Relaxed structures: Pm-3m ErMg(100) on P63/mmc Mg(0001)

11 cells of ErMg(100) on 18 of Mg(0001), with [021] along [5-4-10]; the film is strained by +0.7% and −1.1% in the plane and +0.4% along its normal. The learned potential PET-MAD placed the film on the substrate, for up to three pairs of terminations. DFT then relaxed up to 6 Å on each side of the interface, with the rest of the substrate held and the rest of the film rigid, and the same atoms of each slab alone.

The interface (44 Er and 134 Mg atoms), relaxed in r2SCAN+rVV10:
178
Lattice="-1.5709 8.1625 0 -18.8505 0 0 0 0 40.32" pbc="T T F"
Mg -17.28 0.907 6.775
Mg -14.138 0.907 6.775
Mg -10.996 0.907 6.775
Mg -7.854 0.907 6.775
Mg -4.713 0.907 6.775
Mg -1.571 0.907 6.775
Mg -18.85 3.628 6.775
Mg -15.709 3.628 6.775
Mg -12.567 3.628 6.775
Mg -9.425 3.628 6.775
Mg -6.283 3.628 6.775
Mg -3.142 3.628 6.775
Mg -17.279 6.349 6.775
Mg -14.138 6.349 6.775
Mg -10.996 6.349 6.775
Mg -7.854 6.349 6.775
Mg -4.713 6.349 6.775
Mg -1.571 6.349 6.775
Mg -18.849 1.813 9.392
Mg -15.707 1.813 9.392
Mg -12.566 1.813 9.392
Mg -9.424 1.813 9.392
Mg -6.282 1.813 9.392
Mg -3.14 1.813 9.392
Mg -17.278 4.534 9.392
Mg -14.137 4.534 9.392
Mg -10.995 4.534 9.392
Mg -7.853 4.534 9.392
Mg -4.711 4.534 9.392
Mg -1.57 4.534 9.392
Mg -18.849 7.255 9.392
Mg -15.707 7.255 9.392
Mg -12.566 7.255 9.392
Mg -9.424 7.255 9.392
Mg -6.282 7.255 9.392
Mg -3.14 7.255 9.392
Mg -17.28 0.907 11.989
Mg -14.138 0.907 11.989
Mg -10.996 0.907 11.989
Mg -7.854 0.907 11.989
Mg -4.713 0.907 11.989
Mg -1.571 0.907 11.989
Mg -18.851 3.628 11.989
Mg -15.709 3.628 11.989
Mg -12.567 3.628 11.989
Mg -9.425 3.628 11.989
Mg -6.284 3.628 11.989
Mg -3.142 3.628 11.989
Mg -17.28 6.349 11.989
Mg -14.138 6.349 11.989
Mg -10.996 6.349 11.989
Mg -7.854 6.349 11.989
Mg -4.713 6.349 11.989
Mg -1.571 6.349 11.989
Mg -6.273 7.19 14.44
Mg -12.565 1.814 14.495
Mg -6.308 1.824 14.467
Mg -4.698 4.449 14.496
Mg -14.184 4.568 14.504
Mg -12.512 7.28 14.534
Mg -18.874 1.829 14.626
Mg -3.107 1.789 14.56
Mg -15.723 1.861 14.647
Mg -10.937 4.604 14.572
Mg -7.865 4.592 14.64
Mg -15.754 7.308 14.573
Mg -3.117 7.275 14.598
Mg -9.372 1.894 14.665
Mg -1.607 4.547 14.676
Mg -17.299 4.557 14.689
Mg -18.872 7.26 14.653
Mg -9.377 7.327 14.793
Mg -4.808 0.763 16.798
Mg -12.563 3.647 16.876
Mg -4.728 6.214 16.883
Mg -11.011 0.959 17.041
Mg -14.102 6.39 17.01
Mg -6.316 3.496 17.057
Mg -17.312 0.956 17.254
Mg -14.056 1.049 17.312
Mg -3.313 3.441 17.323
Mg -18.87 3.463 17.362
Mg -11.129 6.456 17.432
Mg -17.272 6.593 17.366
Mg -15.661 3.883 17.482
Mg -1.595 6.055 17.64
Mg -1.778 0.642 17.67
Mg -7.63 6.265 17.661
Mg -9.58 3.76 17.795
Mg -7.77 0.91 17.879
Er -4.882 0.693 19.902
Er -12.539 4.297 19.937
Er -4.162 5.824 19.956
Er -14.844 7.255 20.006
Er -10.219 1.274 20.101
Er -15.561 2.016 20.113
Er -1.833 2.922 20.131
Er -7.228 3.635 20.101
Er -17.808 5.04 20.122
Er -9.521 6.519 20.206
Er -20.035 8.091 20.157
Mg -2.309 0.256 21.897
Mg -7.524 1.008 21.885
Mg -12.865 1.714 21.917
Mg -4.553 3.234 21.896
Mg -9.909 3.895 21.907
Mg -15.128 4.673 21.927
Mg -6.798 6.261 21.877
Mg -12.202 6.853 21.926
Mg -18.122 2.487 22.011
Mg -1.585 5.489 21.962
Mg -17.417 7.635 21.984
Er -4.932 0.642 23.743
Er -10.191 1.321 23.737
Er -7.225 3.62 23.726
Er -4.216 5.814 23.749
Er -9.493 6.546 23.742
Er -15.488 2.094 23.778
Er -1.934 2.847 23.766
Er -12.495 4.305 23.756
Er -17.783 5.067 23.775
Er -14.783 7.292 23.766
Er -20.077 8.05 23.774
Mg -2.286 0.246 25.592
Mg -7.57 0.988 25.592
Mg -12.854 1.73 25.592
Mg -18.138 2.472 25.592
Mg -4.571 3.214 25.592
Mg -9.855 3.956 25.592
Mg -15.139 4.698 25.592
Mg -1.572 5.44 25.592
Mg -6.856 6.182 25.592
Mg -12.14 6.924 25.592
Mg -17.424 7.666 25.592
Er -4.928 0.617 27.474
Er -10.212 1.359 27.474
Er -15.496 2.101 27.474
Er -1.929 2.843 27.474
Er -7.213 3.585 27.474
Er -12.497 4.327 27.474
Er -17.781 5.069 27.474
Er -4.214 5.811 27.474
Er -9.498 6.553 27.474
Er -14.782 7.295 27.474
Er -20.066 8.037 27.474
Mg -2.284 0.246 29.383
Mg -7.567 0.988 29.383
Mg -12.851 1.73 29.383
Mg -18.135 2.472 29.383
Mg -4.569 3.214 29.383
Mg -9.852 3.956 29.383
Mg -15.136 4.698 29.383
Mg -1.57 5.44 29.383
Mg -6.853 6.182 29.383
Mg -12.137 6.924 29.383
Mg -17.421 7.666 29.383
Er -4.926 0.615 31.331
Er -10.21 1.357 31.331
Er -15.494 2.099 31.331
Er -1.927 2.842 31.331
Er -7.211 3.584 31.331
Er -12.495 4.326 31.331
Er -17.779 5.068 31.331
Er -4.212 5.81 31.331
Er -9.496 6.552 31.331
Er -14.78 7.294 31.331
Er -20.064 8.036 31.331
Mg -2.282 0.245 33.322
Mg -7.566 0.987 33.322
Mg -12.85 1.729 33.322
Mg -18.133 2.471 33.322
Mg -4.567 3.213 33.322
Mg -9.851 3.955 33.322
Mg -15.134 4.697 33.322
Mg -1.568 5.439 33.322
Mg -6.852 6.181 33.322
Mg -12.136 6.923 33.322
Mg -17.419 7.665 33.322

The strained slab of Pm-3m ErMg(100) alone (44 Er and 44 Mg atoms), relaxed in r2SCAN+rVV10:
88
Lattice="-1.5709 8.1625 0 -18.8505 0 0 0 0 26.88" pbc="T T F"
Er -4.92 0.632 6.936
Er -10.204 1.374 6.936
Er -15.488 2.116 6.936
Er -1.921 2.858 6.936
Er -7.205 3.6 6.936
Er -12.489 4.342 6.936
Er -17.773 5.085 6.936
Er -4.206 5.827 6.936
Er -9.49 6.569 6.936
Er -14.774 7.311 6.936
Er -20.058 8.053 6.936
Mg -2.278 0.261 8.723
Mg -7.562 1.003 8.723
Mg -12.846 1.745 8.723
Mg -18.13 2.487 8.723
Mg -4.563 3.229 8.723
Mg -9.847 3.971 8.723
Mg -15.131 4.713 8.723
Mg -1.564 5.455 8.723
Mg -6.848 6.197 8.723
Mg -12.132 6.939 8.723
Mg -17.416 7.681 8.723
Er -4.92 0.632 10.574
Er -10.204 1.374 10.574
Er -15.488 2.116 10.574
Er -1.921 2.858 10.574
Er -7.205 3.6 10.574
Er -12.489 4.342 10.574
Er -17.773 5.084 10.574
Er -4.206 5.826 10.574
Er -9.49 6.568 10.574
Er -14.774 7.31 10.574
Er -20.058 8.053 10.574
Mg -2.279 0.261 12.45
Mg -7.562 1.003 12.45
Mg -12.846 1.745 12.45
Mg -18.13 2.487 12.45
Mg -4.564 3.229 12.45
Mg -9.847 3.971 12.45
Mg -15.131 4.713 12.45
Mg -1.564 5.455 12.45
Mg -6.848 6.197 12.45
Mg -12.132 6.939 12.45
Mg -17.416 7.681 12.45
Er -4.92 0.632 14.331
Er -10.204 1.374 14.331
Er -15.488 2.116 14.331
Er -1.922 2.858 14.331
Er -7.205 3.6 14.331
Er -12.489 4.342 14.331
Er -17.773 5.084 14.331
Er -4.207 5.826 14.331
Er -9.49 6.568 14.331
Er -14.774 7.31 14.331
Er -20.058 8.052 14.331
Mg -2.276 0.261 16.241
Mg -7.56 1.003 16.241
Mg -12.844 1.745 16.241
Mg -18.128 2.487 16.241
Mg -4.561 3.229 16.241
Mg -9.845 3.971 16.241
Mg -15.129 4.713 16.241
Mg -1.562 5.455 16.241
Mg -6.846 6.197 16.241
Mg -12.13 6.939 16.241
Mg -17.413 7.681 16.241
Er -4.919 0.63 18.189
Er -10.203 1.373 18.189
Er -15.486 2.115 18.189
Er -1.92 2.857 18.189
Er -7.203 3.599 18.189
Er -12.487 4.341 18.189
Er -17.771 5.083 18.189
Er -4.205 5.825 18.189
Er -9.488 6.567 18.189
Er -14.772 7.309 18.189
Er -20.056 8.051 18.189
Mg -2.274 0.26 20.18
Mg -7.558 1.002 20.18
Mg -12.842 1.744 20.18
Mg -18.126 2.486 20.18
Mg -4.559 3.228 20.18
Mg -9.843 3.97 20.18
Mg -15.127 4.712 20.18
Mg -1.56 5.454 20.18
Mg -6.844 6.196 20.18
Mg -12.128 6.938 20.18
Mg -17.412 7.68 20.18

The interface (44 Er and 134 Mg atoms), relaxed in r2SCAN+rVV10:
178
Lattice="-1.5709 8.1625 0 -18.8505 0 0 0 0 40.32" pbc="T T F"
Mg -17.28 0.907 6.993
Mg -14.138 0.907 6.993
Mg -10.996 0.907 6.993
Mg -7.854 0.907 6.993
Mg -4.713 0.907 6.993
Mg -1.571 0.907 6.993
Mg -18.85 3.628 6.993
Mg -15.709 3.628 6.993
Mg -12.567 3.628 6.993
Mg -9.425 3.628 6.993
Mg -6.283 3.628 6.993
Mg -3.142 3.628 6.993
Mg -17.279 6.349 6.993
Mg -14.138 6.349 6.993
Mg -10.996 6.349 6.993
Mg -7.854 6.349 6.993
Mg -4.713 6.349 6.993
Mg -1.571 6.349 6.993
Mg -18.849 1.813 9.61
Mg -15.707 1.813 9.61
Mg -12.566 1.813 9.61
Mg -9.424 1.813 9.61
Mg -6.282 1.813 9.61
Mg -3.14 1.813 9.61
Mg -17.278 4.534 9.61
Mg -14.137 4.534 9.61
Mg -10.995 4.534 9.61
Mg -7.853 4.534 9.61
Mg -4.711 4.534 9.61
Mg -1.57 4.534 9.61
Mg -18.849 7.255 9.61
Mg -15.707 7.255 9.61
Mg -12.566 7.255 9.61
Mg -9.424 7.255 9.61
Mg -6.282 7.255 9.61
Mg -3.14 7.255 9.61
Mg -17.28 0.907 12.206
Mg -14.138 0.907 12.206
Mg -10.996 0.907 12.206
Mg -7.854 0.907 12.206
Mg -4.713 0.907 12.206
Mg -1.571 0.907 12.206
Mg -18.851 3.628 12.206
Mg -15.709 3.628 12.206
Mg -12.567 3.628 12.206
Mg -9.425 3.628 12.206
Mg -6.284 3.628 12.206
Mg -3.142 3.628 12.206
Mg -17.28 6.349 12.206
Mg -14.138 6.349 12.206
Mg -10.996 6.349 12.206
Mg -7.854 6.349 12.206
Mg -4.713 6.349 12.206
Mg -1.571 6.349 12.206
Mg -12.539 1.794 14.729
Mg -3.169 1.786 14.7
Mg -14.149 4.497 14.69
Mg -15.746 7.248 14.682
Mg -3.13 7.222 14.716
Mg -18.834 1.847 14.833
Mg -15.75 1.842 14.768
Mg -9.436 1.835 14.816
Mg -6.289 1.842 14.839
Mg -4.749 4.534 14.752
Mg -1.54 4.535 14.759
Mg -10.996 4.567 14.818
Mg -12.525 7.275 14.763
Mg -9.427 7.257 14.822
Mg -6.3 7.276 14.798
Mg -7.855 4.543 14.86
Mg -17.291 4.582 14.912
Mg -18.836 7.304 14.926
Mg -14.164 6.355 17.049
Mg -14.129 0.865 17.128
Mg -3.121 3.502 17.147
Mg -1.639 0.799 17.165
Mg -12.637 3.608 17.251
Mg -4.675 6.308 17.296
Mg -7.887 0.898 17.371
Mg -15.632 3.579 17.423
Mg -1.66 6.299 17.361
Mg -11.055 0.815 17.54
Mg -4.717 0.985 17.514
Mg -9.456 3.506 17.505
Mg -7.856 6.453 17.453
Mg -18.95 3.65 17.649
Mg -6.27 3.793 17.663
Mg -11.046 6.166 17.713
Mg -17.327 0.908 17.891
Mg -17.132 6.311 17.884
Mg -3.432 4.604 19.821
Mg -13.962 5.527 19.805
Mg -14.881 0.685 19.934
Mg -0.983 1.497 19.917
Mg -11.607 2.87 19.925
Mg -5.824 7.262 19.908
Mg -6.521 1.934 19.96
Mg -17.034 3.587 20.039
Mg -8.71 5.076 19.977
Mg -19.266 6.638 20.037
Mg -10.871 8.153 19.976
Er -12.065 0.22 21.836
Er -3.775 1.788 21.824
Er -0.848 4.028 21.94
Er -6.047 4.701 21.885
Er -11.365 5.446 21.909
Er -16.58 6.203 21.914
Er -3.1 7.005 21.934
Er -17.366 1.03 22.01
Er -9.057 2.479 21.963
Er -14.323 3.209 21.977
Er -8.345 7.662 21.983
Mg -14.687 0.617 23.771
Mg -1.168 1.413 23.774
Mg -6.397 2.125 23.758
Mg -11.696 2.833 23.76
Mg -17.011 3.636 23.758
Mg -3.446 4.354 23.771
Mg -8.705 5.076 23.767
Mg -13.986 5.84 23.778
Mg -19.262 6.575 23.758
Mg -5.71 7.332 23.759
Mg -11.021 8.048 23.759
Er -12.066 0.269 25.578
Er -17.35 1.011 25.578
Er -3.783 1.753 25.578
Er -9.067 2.495 25.578
Er -14.351 3.237 25.578
Er -0.784 3.979 25.578
Er -6.068 4.721 25.578
Er -11.352 5.463 25.578
Er -16.636 6.205 25.578
Er -3.069 6.947 25.578
Er -8.353 7.689 25.578
Mg -14.708 0.64 27.459
Mg -1.141 1.382 27.459
Mg -6.425 2.124 27.459
Mg -11.709 2.866 27.459
Mg -16.993 3.608 27.459
Mg -3.426 4.35 27.459
Mg -8.71 5.092 27.459
Mg -13.994 5.834 27.459
Mg -19.278 6.576 27.459
Mg -5.711 7.318 27.459
Mg -10.995 8.06 27.459
Er -12.068 0.268 29.398
Er -17.352 1.01 29.398
Er -3.785 1.752 29.398
Er -9.069 2.494 29.398
Er -14.353 3.236 29.398
Er -0.786 3.978 29.398
Er -6.07 4.72 29.398
Er -11.354 5.462 29.398
Er -16.638 6.204 29.398
Er -3.071 6.946 29.398
Er -8.355 7.689 29.398
Mg -14.705 0.642 31.33
Mg -1.138 1.384 31.33
Mg -6.422 2.126 31.33
Mg -11.706 2.868 31.33
Mg -16.99 3.61 31.33
Mg -3.423 4.352 31.33
Mg -8.707 5.094 31.33
Mg -13.991 5.836 31.33
Mg -19.275 6.578 31.33
Mg -5.708 7.32 31.33
Mg -10.992 8.062 31.33
Er -12.063 0.268 33.206
Er -17.347 1.01 33.206
Er -3.78 1.752 33.206
Er -9.064 2.494 33.206
Er -14.348 3.236 33.206
Er -0.781 3.978 33.206
Er -6.065 4.72 33.206
Er -11.349 5.462 33.206
Er -16.633 6.204 33.206
Er -3.066 6.946 33.206
Er -8.35 7.688 33.206

The strained slab of Pm-3m ErMg(100) alone (44 Er and 44 Mg atoms), relaxed in r2SCAN+rVV10:
88
Lattice="-1.5709 8.1625 0 -18.8505 0 0 0 0 26.88" pbc="T T F"
Mg -14.723 0.636 6.802
Mg -1.143 1.374 6.803
Mg -6.439 2.116 6.803
Mg -11.715 2.866 6.802
Mg -16.996 3.597 6.804
Mg -3.431 4.347 6.802
Mg -8.715 5.086 6.805
Mg -13.997 5.822 6.802
Mg -19.284 6.573 6.804
Mg -5.718 7.306 6.803
Mg -10.991 8.052 6.803
Er -12.073 0.263 8.809
Er -17.357 1.004 8.816
Er -3.788 1.746 8.81
Er -9.076 2.488 8.813
Er -14.356 3.229 8.813
Er -0.791 3.972 8.811
Er -6.073 4.713 8.813
Er -11.357 5.457 8.814
Er -16.64 6.199 8.81
Er -3.077 6.941 8.813
Er -8.357 7.683 8.815
Mg -14.713 0.632 10.698
Mg -1.149 1.376 10.699
Mg -6.431 2.117 10.698
Mg -11.715 2.858 10.699
Mg -17 3.603 10.698
Mg -3.432 4.342 10.698
Mg -8.716 5.085 10.699
Mg -14 5.828 10.698
Mg -19.283 6.568 10.698
Mg -5.717 7.311 10.699
Mg -11.002 8.054 10.698
Er -12.073 0.262 12.56
Er -17.357 1.004 12.56
Er -3.79 1.746 12.56
Er -9.074 2.488 12.56
Er -14.358 3.23 12.56
Er -0.791 3.972 12.56
Er -6.075 4.714 12.56
Er -11.359 5.456 12.56
Er -16.642 6.198 12.56
Er -3.076 6.94 12.56
Er -8.36 7.682 12.56
Mg -14.715 0.633 14.442
Mg -1.148 1.375 14.442
Mg -6.432 2.117 14.442
Mg -11.716 2.859 14.442
Mg -17 3.601 14.442
Mg -3.433 4.343 14.442
Mg -8.717 5.085 14.442
Mg -14.001 5.827 14.442
Mg -19.285 6.569 14.442
Mg -5.718 7.311 14.442
Mg -11.002 8.053 14.442
Er -12.075 0.261 16.38
Er -17.359 1.003 16.38
Er -3.792 1.745 16.38
Er -9.076 2.487 16.38
Er -14.36 3.229 16.38
Er -0.793 3.971 16.38
Er -6.077 4.713 16.38
Er -11.361 5.455 16.38
Er -16.645 6.197 16.38
Er -3.078 6.939 16.38
Er -8.362 7.681 16.38
Mg -14.712 0.635 18.312
Mg -1.145 1.377 18.312
Mg -6.429 2.119 18.312
Mg -11.713 2.861 18.312
Mg -16.997 3.603 18.312
Mg -3.43 4.345 18.312
Mg -8.714 5.087 18.312
Mg -13.998 5.829 18.312
Mg -19.282 6.571 18.312
Mg -5.715 7.313 18.312
Mg -10.999 8.055 18.312
Er -12.07 0.261 20.188
Er -17.354 1.003 20.188
Er -3.787 1.745 20.188
Er -9.071 2.487 20.188
Er -14.355 3.229 20.188
Er -0.788 3.971 20.188
Er -6.072 4.713 20.188
Er -11.356 5.455 20.188
Er -16.64 6.197 20.188
Er -3.073 6.939 20.188
Er -8.357 7.681 20.188
